Relaxed structures: amorphous As30Ge20Sb18Te32

A learned potential made each cell by melting and quenching, and DFT then relaxed it at 0 K.

A cell of the glass, with its volume free (As30Ge20Sb18Te32), relaxed in r2SCAN+rVV10:
100
Lattice="14.4368 0 0 0 14.4368 0 0 0 14.4368" pbc="T T T"
Te 2.382 12.525 0.045
Ge 11.859 0.932 0.248
Ge 0.628 6.516 0.423
Te 4.743 6.809 0.501
Sb 4.444 9.844 0.521
Te 7.2 10.535 0.479
As 13.764 9.665 0.761
Ge 10.533 5.213 1.105
As 1.575 8.673 1.305
Te 1.16 1.771 1.624
Ge 7.156 6.686 1.625
Te 5.218 0.748 1.801
Te 10.716 11.864 1.757
As 7.182 4.222 2.026
As 12.194 6.78 2.019
Te 14.08 4.884 2.252
Sb 3.516 5.319 2.679
Te 9.332 1.32 2.753
Sb 2.578 13.904 2.776
Sb 11.814 14.382 2.756
As 9.629 8.597 2.862
Sb 7.087 9.264 3.034
As 9.302 4.712 3.223
Sb 7.35 13.76 3.28
Te 0.036 12.27 3.471
Te 3.982 11.263 3.597
As 1.136 8.164 3.719
As 5.678 4.375 3.968
Ge 10.718 10.492 4.012
Ge 4.861 2.033 4.094
Te 12.449 2.734 4.343
As 3.44 7.352 4.415
As 9.598 6.801 4.618
Ge 1.674 10.466 4.555
Ge 9.885 2.9 5.044
Te 2.571 1.436 5.15
As 7.348 11.113 5.126
Te 12.569 9.061 5.241
Sb 7.028 6.98 5.391
As 12.818 12.647 5.486
Te 6.659 0.846 5.607
As 9.566 12.018 5.557
As 0.62 4.489 5.885
Ge 2.687 5.856 6.308
Sb 4.999 12.35 6.435
Sb 13.398 0.508 6.769
As 4.376 4.089 6.758
Ge 7.091 9.3 6.817
As 1.512 10.585 7.003
Sb 13.482 6.415 7.07
Ge 13.5 10.831 7.106
Te 10.623 0.852 7.231
Te 11.079 4.969 7.357
Te 4.561 9.661 7.354
Ge 6.352 5.385 7.505
Sb 2.215 13.155 7.464
As 10.339 10.948 7.682
Te 0.682 3.345 8.296
Te 2.34 7.113 8.632
Te 6.917 13.009 8.593
Te 7.906 3.38 8.699
Ge 9.812 6.988 8.693
Ge 8.138 10.615 8.66
As 4.673 1.145 9.096
Sb 3.445 3.539 9.193
Sb 10.547 13.187 9.191
Te 13.369 13.301 9.173
As 6.178 6.955 9.35
Sb 12.744 9.152 9.417
Ge 0.116 5.793 9.568
As 8.149 5.653 10.134
Te 2.291 12.525 10.293
Ge 6.443 2.022 10.539
Ge 4.285 5.883 10.645
Sb 5.265 11.228 10.728
As 11.777 4.406 10.855
Te 0.696 9.022 10.955
Ge 3.747 0.087 11.111
Te 11.186 6.954 11.083
Te 7.89 9.98 11.173
As 10.619 1.179 11.302
Sb 13.295 1.622 11.3
Te 11.652 10.752 11.514
As 7.402 14.394 11.606
As 2.223 1.752 12.065
As 9.801 3.364 12.111
Te 5.921 3.979 12.289
Te 3.996 9.112 12.265
As 5.372 13.343 12.547
As 13.29 3.951 12.772
Te 2.016 5.613 12.766
Sb 14.277 11.013 12.833
As 13.46 14.222 13.207
As 10.228 14.148 13.31
Sb 3.501 3.366 13.776
Ge 1.269 0.396 13.889
Te 8.08 1.097 13.884
Te 8.845 6.554 14.016
Ge 11.326 3.316 14.091
As 12.918 7.566 14.195

A cell of the glass, with its volume free (As30Ge20Sb18Te32), relaxed in r2SCAN+rVV10:
100
Lattice="14.4996 0 0 0 14.4996 0 0 0 14.4996" pbc="T T T"
As 2.916 0.983 0.143
As 3.489 6.454 0.269
Ge 7.568 11.437 0.331
Sb 8.982 13.778 0.323
As 8.135 3.111 0.728
Te 9.932 6.832 0.936
As 1.475 12.385 0.884
Ge 3.729 13.327 1.006
As 6.936 0.995 1.104
As 0.869 0.253 1.423
As 3.941 2.843 1.397
Ge 10.081 9.325 1.751
Te 13.947 6.706 1.901
Te 11.879 2.747 1.984
As 13.294 10.803 2.176
Te 3.401 9.743 2.336
Sb 12.546 13.492 2.254
As 1.673 3.273 2.4
As 6.624 8.111 2.644
As 7.793 10.223 2.563
Te 9.875 13.132 2.969
As 8.061 3.71 3.118
Ge 9.329 5.839 3.28
Sb 1.704 5.791 3.369
Sb 1.222 11.231 3.367
Te 4.816 13.372 3.357
Sb 4.91 1.731 3.637
As 11.785 9.52 3.634
Sb 9.881 1.964 3.894
Sb 1.507 14.371 4.046
Ge 4.654 8.494 4.337
As 2.389 2.335 4.576
Te 11.642 5.561 4.579
As 7.781 7.187 4.636
Te 13.257 0.042 4.85
As 10.067 10.778 4.922
Te 4.637 5.071 4.967
Ge 13.36 8.238 5.45
Te 0.384 4.816 5.702
Ge 9.259 8.709 5.929
Te 2.071 8.337 6.069
Sb 10.989 3.357 6.197
Te 5.473 10.473 6.178
As 7.443 2.263 6.379
Te 13.88 10.798 6.429
Ge 2.643 5.846 6.664
Ge 5.288 3.341 6.838
Ge 11.361 11.399 6.908
As 8.63 4.364 6.976
As 4.48 14.331 7.126
Sb 11.3 7.472 7.198
Te 2.289 12.922 7.26
As 8.377 13.275 7.271
As 3.303 1.998 7.517
As 10.821 13.72 7.516
Ge 7.584 9.59 7.584
Ge 4.034 8.772 7.864
Sb 0.257 0.281 8.365
As 5.595 4.981 8.594
As 6.878 7.464 8.588
Sb 7.655 0.939 8.786
As 3.175 4.973 8.992
Te 11.063 9.785 8.967
Te 13.146 3.267 9.142
Ge 13.906 10.123 9.098
Te 7.747 11.637 9.18
As 8.875 4.352 9.495
Te 2.43 10.333 9.457
As 5.322 14.194 9.456
Te 14.183 6.926 9.583
As 13.682 12.669 9.757
Sb 4.001 2.028 10.118
Ge 6.592 3.321 10.149
Sb 9.082 6.978 10.111
Te 11.159 13.29 10.119
Sb 10.697 2.603 10.516
Ge 1.605 0.854 10.636
Ge 0.603 4.541 10.567
As 5.577 8.2 10.618
Ge 1.722 8.105 10.675
Ge 3.667 6.609 10.866
Te 2.727 13.168 11.446
Te 8.387 0.205 11.866
Sb 0.034 12.638 12.38
Te 14.235 0.976 12.54
Sb 7.313 7.27 12.505
Te 12.427 8.467 12.484
Te 6.408 4.382 12.609
Sb 3.536 4.648 12.74
Te 8.629 10.193 12.701
Te 10.621 4.291 12.758
Sb 5.949 0.684 13.108
Te 0.764 8.998 13.09
Te 14.334 4.577 13.19
Te 3.991 8.67 13.444
Te 5.335 12.259 13.587
Te 11.615 12.652 13.569
Ge 11.023 10.144 13.991
Ge 1.027 6.582 14.345
As 10.367 2.22 14.427

A cell of the glass, with its volume free (As30Ge20Sb18Te32), relaxed in r2SCAN+rVV10:
100
Lattice="14.5305 0 0 0 14.5305 0 0 0 14.5305" pbc="T T T"
Te 1.247 11.629 0.08
Sb 1.685 14.415 0.228
Te 9.555 2.646 0.416
Ge 12.945 3.37 0.634
Te 1.072 3.869 0.614
Te 7.94 13.446 0.553
Te 11.023 8.794 0.674
Ge 8.453 8.965 0.769
Ge 5.307 13.257 0.854
Te 11.912 5.846 1.146
Te 7.598 6.348 1.094
Te 11.758 13.305 1.15
Te 5.681 2.502 1.397
Te 3.759 7.139 1.604
Ge 7.915 1.179 1.824
Ge 9.613 4.821 1.892
Ge 12.442 1.223 1.972
Ge 5.054 9.414 1.966
Ge 3.779 0.682 2.052
Ge 2.023 2.45 2.642
Te 14.45 8.759 2.611
As 7.318 9.748 2.805
Te 0.141 0.728 3.302
Ge 12.394 12.121 3.449
Ge 2.385 8.143 3.595
As 3.428 10.396 3.561
Ge 8.025 7.466 3.736
Sb 0.51 11.44 3.696
As 5.87 12.598 3.785
Ge 11.069 1.312 4.103
As 8.592 1.028 4.231
Te 13.739 4.788 4.196
Te 10.884 10.093 4.188
As 9.651 4.924 4.322
Sb 8.573 12.829 4.258
Sb 4.729 0.375 4.553
Te 3.156 3.762 4.608
Sb 12.683 7.73 4.651
Sb 7.218 3.996 4.9
Te 5.911 6.513 5.054
Te 11.869 13.72 5.467
Te 2.318 13.845 5.465
Sb 5.143 10.697 5.584
Sb 11.71 3.375 5.74
As 2.159 7.375 5.904
Sb 1.139 4.81 6.262
As 14.379 10.74 6.289
Te 9.059 8.147 6.558
As 14.514 8.301 6.596
Te 14.074 1.85 6.827
As 8.137 12.107 6.85
As 3.687 12.373 7.143
Sb 7.122 0.784 7.323
Sb 10.361 10.569 7.259
Te 8.102 3.418 7.629
As 1.653 11.18 7.95
As 9.262 13.957 8.056
As 13.058 5.036 8.424
As 7.479 7.284 8.505
Te 4.033 4.14 8.645
As 0.704 13.427 8.588
As 12.929 12.518 8.996
As 11.333 1.782 9.238
As 13.586 2.778 9.229
Te 12.065 8.433 9.264
As 2.934 8.078 9.444
Sb 5.243 0.37 9.515
Sb 5.24 10.864 9.482
Ge 11.343 6.036 9.924
Ge 7.29 9.258 9.944
As 9.305 10.575 9.861
Ge 6.442 4.486 10.115
As 8.854 5.918 10.08
Ge 0.336 8.533 10.082
Ge 8.618 12.886 10.195
As 14.372 6.014 10.341
Sb 2.369 2.546 10.382
Ge 12.24 14.343 10.463
Ge 3.382 5.977 10.569
As 14.172 11.222 10.696
As 6.265 12.887 10.943
As 1.36 12.915 10.956
Te 6.552 2.005 11.447
Te 10.315 2.865 11.416
Te 3.434 9.723 11.392
As 1.505 4.788 11.639
Te 14.382 0.361 11.975
As 12.616 6.037 12.069
Sb 10.586 9.453 12.081
Te 10.364 13.501 12.115
As 9.134 7.107 12.223
As 7.038 8.405 12.226
Sb 12.908 3.348 12.431
Te 5.164 5.546 12.445
Sb 4.114 2.634 12.845
Te 0.292 8.55 12.934
Te 3.955 14.135 13.047
As 8.227 10.329 13.235
Sb 13.299 10.969 13.233
Te 4.94 10.831 14.336

A cell of the glass, with its volume free (As30Ge20Sb18Te32), relaxed in r2SCAN+rVV10:
100
Lattice="14.4991 0 0 0 14.4991 0 0 0 14.4991" pbc="T T T"
Sb 12.437 10.68 0.076
Te 0.186 12.369 0.053
Sb 8.804 8.34 0.213
As 14.288 4.834 0.582
As 12.973 1.217 0.727
As 3.956 1.237 1.079
Sb 8.814 5.57 1.107
As 2.182 8.604 1.104
As 2.181 2.964 1.358
Ge 7.121 12.603 1.356
As 11.227 2.756 1.556
Te 9.668 13.492 1.575
Te 6.332 2.237 1.69
Te 4.074 12.014 1.824
Sb 4.766 8.465 1.987
As 12.55 4.682 2.344
Te 4.779 5.634 2.331
Sb 1.403 10.969 2.271
Ge 0.292 1.72 2.446
Te 11.532 7.961 2.374
As 12.256 10.418 2.764
Te 0.806 7.266 2.991
Te 7.539 10.479 3.055
Ge 3.642 14.374 3.055
Ge 9.992 11.511 3.278
Ge 7.883 7.587 3.39
Sb 9.047 1.895 3.594
Te 1.185 14.189 3.849
Te 13.668 3.277 4.256
Ge 6.516 2.296 4.353
Te 9.322 4.596 4.43
Ge 2.919 6.3 4.422
Te 12.292 13.97 4.429
Te 10.143 7.931 4.819
As 4.306 9.007 4.923
Ge 1.215 9.335 4.942
Te 5.354 0.037 4.977
Te 2.675 3.746 5.094
Ge 6.461 7.946 5.459
As 4.584 11.333 5.721
Ge 10.778 1.313 5.761
Ge 5.244 4.007 5.788
Sb 10.867 11.976 5.786
Te 13.381 9.541 6.23
As 2.669 7.863 6.448
As 7.865 9.769 6.435
Te 8.91 13.993 6.707
Te 2.255 11.973 6.833
As 5.721 6.166 7.022
Sb 9.309 3.765 7.107
Te 0.032 0.982 7.325
Te 12.032 4.551 7.611
As 6.175 11.134 7.632
Te 5.562 2.48 7.945
Ge 7.951 5.911 8.079
Ge 12.106 1.748 8.186
Sb 0.042 7.911 8.179
Sb 9.145 8.334 8.295
Te 1.541 4.745 8.629
As 5.243 9.344 8.993
Sb 2.188 0.999 9.125
Te 11.228 10.751 9.138
Ge 9.499 13.829 9.297
Ge 2.211 11.387 9.407
As 11.906 13.303 9.422
Ge 5.3 4.098 9.987
Sb 3.571 6.178 9.972
As 1.422 9.136 10.14
As 12.682 7.812 10.22
Ge 7.924 12.048 10.204
As 0.824 2.937 10.378
Sb 11.215 4.794 10.376
Sb 7.458 9.315 10.441
Ge 4.41 11.155 10.423
As 9.19 1.471 10.528
As 5.731 13.236 10.469
Te 7.513 5.325 10.63
As 11.615 2.2 10.692
Te 1.21 13.392 10.856
As 13.554 5.754 11.321
As 13.864 9.622 11.458
Te 4.809 2.301 11.819
Ge 11.068 10.69 11.927
Te 12.261 13.683 12.042
Ge 2.461 3.343 12.17
Te 10.105 8.097 12.176
As 8.94 12.109 12.446
Te 2.777 5.885 12.667
Te 3.397 10.369 12.708
Sb 9.701 0.177 12.85
As 5.898 13.603 12.901
Sb 3.284 13.076 13.547
As 13.711 2.914 13.607
As 6.893 11.462 13.592
Sb 12.549 6.517 13.722
As 1.437 1.853 13.774
Te 10.169 3.708 13.81
Te 6.053 7.96 13.764
As 14.141 8.704 13.765
Sb 6.26 5.15 14.358

A cell of the glass, with its volume free (As30Ge20Sb18Te32), relaxed in r2SCAN+rVV10:
100
Lattice="14.446 0 0 0 14.446 0 0 0 14.446" pbc="T T T"
Te 4.049 8.93 0.343
Te 1.588 6.086 0.364
Ge 14.316 8.082 0.403
Te 3.39 1.045 0.744
Te 2.91 12.782 0.742
Sb 4.962 4.31 0.81
Ge 7.539 8.017 0.827
Ge 7.693 11.771 0.803
Te 9.559 6.4 0.983
Sb 11.888 0.537 1.11
Te 0.957 2.082 1.604
Sb 8.891 2.831 1.564
As 8.384 0.284 2.213
Te 9.784 11.257 2.324
Te 13.686 11.567 2.406
Te 5.789 12.014 2.634
As 6.047 1.036 2.754
As 6.623 3.483 2.756
Ge 13.761 8.784 2.761
Te 13.391 4.744 2.956
Ge 1.536 12.795 3.074
As 7.019 8.699 3.232
As 2.555 9.499 3.197
As 1.374 5.626 3.49
As 4.895 6.012 3.725
As 0.986 0.718 3.869
Ge 4.646 8.436 3.965
Te 11.601 8.345 4.087
As 3.097 1.96 4.274
Te 9.797 3.165 4.277
Sb 7.846 11.036 4.356
Sb 7.482 6.342 4.495
As 0.997 7.941 4.454
Sb 11.961 1.419 4.73
Ge 11.613 5.676 4.81
As 2.432 11.341 4.895
Te 6.407 0.542 5.35
Te 10.292 13.641 5.592
Sb 1.741 3.91 5.652
Sb 14.267 10.951 5.74
As 3.864 0.518 6.144
Sb 4.122 5.472 6.27
Te 4.805 9.19 6.46
Te 6.612 4.013 6.781
Ge 7.002 7.761 6.755
Te 14.088 13.507 7.013
Te 13.01 5.007 7.203
Sb 12.261 2.29 7.509
Te 8.858 9.367 7.572
Ge 11.709 12.298 7.59
Te 10.596 7.096 7.713
As 9.569 2.8 7.82
Te 0.202 9.057 7.768
Sb 8.633 0.276 7.9
As 3.843 2.218 7.98
As 1.342 2.147 8.266
Te 6.054 11.728 8.329
As 6.676 6.018 8.493
As 3.705 12.748 8.845
Te 2.581 6.105 9.027
Ge 12.431 9.682 9.21
Ge 8.974 5.795 9.384
As 10.587 13.677 9.489
Ge 4.395 0.552 9.685
Ge 1.489 3.947 9.922
Sb 1.125 0.114 10.056
As 9.394 3.529 10.128
As 3.061 9.603 10.143
Te 6.935 0.765 10.507
Te 13.662 11.775 10.487
Te 13.362 4.158 10.62
Ge 6.906 12.56 10.63
Sb 5.118 4.395 10.736
Te 13.66 7.78 10.849
As 5.263 8.645 10.783
Te 9.386 11.718 10.819
As 3.157 11.878 11.1
Sb 11.065 1.183 11.473
Te 8.758 7.323 11.499
As 3.089 0.888 11.714
As 2.868 3.323 11.902
Ge 1.513 8.7 11.86
As 13.744 0.732 11.99
Ge 4.672 6.642 12.098
As 2.208 6.383 12.238
As 5.184 12.264 12.43
Ge 5.571 9.908 12.862
Ge 9.185 5.145 13.008
Ge 13.485 11.296 13.03
Sb 14.335 3.124 13.064
Te 6.782 3.549 13.147
Sb 12.206 7.381 13.321
Te 11.293 10.033 13.635
Sb 10.395 13.571 13.557
As 7.871 9.882 13.675
As 1.016 10.041 13.852
Te 11.659 3.024 14.085
Sb 14.127 13.653 14.208
As 7.83 14.051 14.325
Ge 5.55 6.806 14.427

A cell of the glass, with its volume free (As30Ge20Sb18Te32), relaxed in r2SCAN+rVV10:
100
Lattice="14.4287 0 0 0 14.4287 0 0 0 14.4287" pbc="T T T"
Te 0.736 2.79 0.321
Sb 6.011 6.972 0.374
Te 0.002 9.152 0.668
Te 13.44 13.09 0.675
Te 11.064 1.705 0.802
Sb 11.723 10.057 0.881
Te 1.634 13.742 1.45
As 9.604 5.977 1.513
Te 9.072 12.05 1.546
Te 3.797 5.596 1.596
Ge 4.853 10.186 1.774
As 4.954 12.683 1.935
Te 7.245 1.499 2.263
Ge 10.309 8.17 2.402
As 12.171 0.039 2.577
As 11.597 5.01 2.723
As 6.229 8.346 2.732
As 7.922 4.536 2.861
Ge 7.117 13.43 2.883
As 0.504 6.329 2.964
As 2.706 9.815 2.953
Ge 2.716 7.348 3.147
Te 3.756 1.917 3.152
As 8.374 9.205 3.617
As 10.658 12.816 3.643
Te 13.973 2.65 3.901
Te 12.516 11.057 3.869
As 1.419 13.194 4.07
As 11.524 6.979 4.241
Ge 3.905 12.778 4.2
Ge 9.88 4.113 4.266
As 10.183 1.675 4.361
Ge 1.666 1.166 4.552
As 6.465 5.518 4.602
As 13.805 7.765 4.622
Sb 1.402 4.744 4.993
Te 4.128 10.312 5.108
Ge 8.129 7.229 5.177
As 7.418 12.978 5.293
Te 3.597 6.926 5.594
Ge 12.222 1.732 5.736
Sb 4.944 1.927 5.75
Sb 0.682 10.441 6.116
As 5.181 13.665 6.102
Sb 8.443 0.903 6.221
As 9.9 5.748 6.174
As 12.641 13.813 6.304
Te 10.794 9.71 6.463
As 14.26 6.287 6.614
Te 7.56 4.371 6.852
Te 2.349 1.9 6.992
Ge 1.646 7.99 7.096
Te 6.92 8.316 7.358
Te 1.878 12.515 7.614
Te 12.231 3.404 7.67
Ge 12.985 10.394 7.804
Te 10.376 13.881 7.76
Ge 5.592 6.03 8.375
Ge 6.558 11.845 8.401
Sb 14.16 14.105 8.574
Sb 9.429 8.414 8.721
Te 3.201 7.764 9.221
Te 13.395 8.302 9.327
Ge 11.459 1.491 9.488
As 12.514 12.203 9.457
Sb 5.161 1.175 9.571
Te 7.557 14.063 9.629
Sb 9.125 2.917 9.68
Te 8.715 10.879 9.941
Sb 1.115 5.617 10.08
Te 4.363 11.263 10.065
Sb 3.097 3.579 10.482
Sb 10.569 5.307 10.478
As 6.125 6.499 10.832
As 0.745 9.586 10.809
Te 13.674 3.418 10.985
Sb 4.419 13.628 11.668
Ge 5.93 2.547 11.774
Sb 6.548 9.857 11.775
Sb 13.574 11.456 11.777
Ge 8.344 6.035 11.85
Te 1.585 14.178 11.888
As 4.903 4.77 12.066
As 12.247 7.356 12.128
As 8.305 2.263 12.176
Te 10.783 13.515 12.217
Sb 11.192 9.82 12.418
Ge 2.372 2.128 12.728
As 1.619 6.238 12.654
Ge 0.074 8.119 12.685
As 10.928 4.051 12.866
Ge 14.211 4.679 13.23
Ge 12.8 0.735 13.288
Te 8.562 8.197 13.394
Te 6.83 12.111 13.454
As 8.558 4.26 13.614
Te 4.315 9.095 13.804
Sb 8.818 0.005 14.015
Te 4.663 1.684 13.981
As 12.166 5.844 14.088
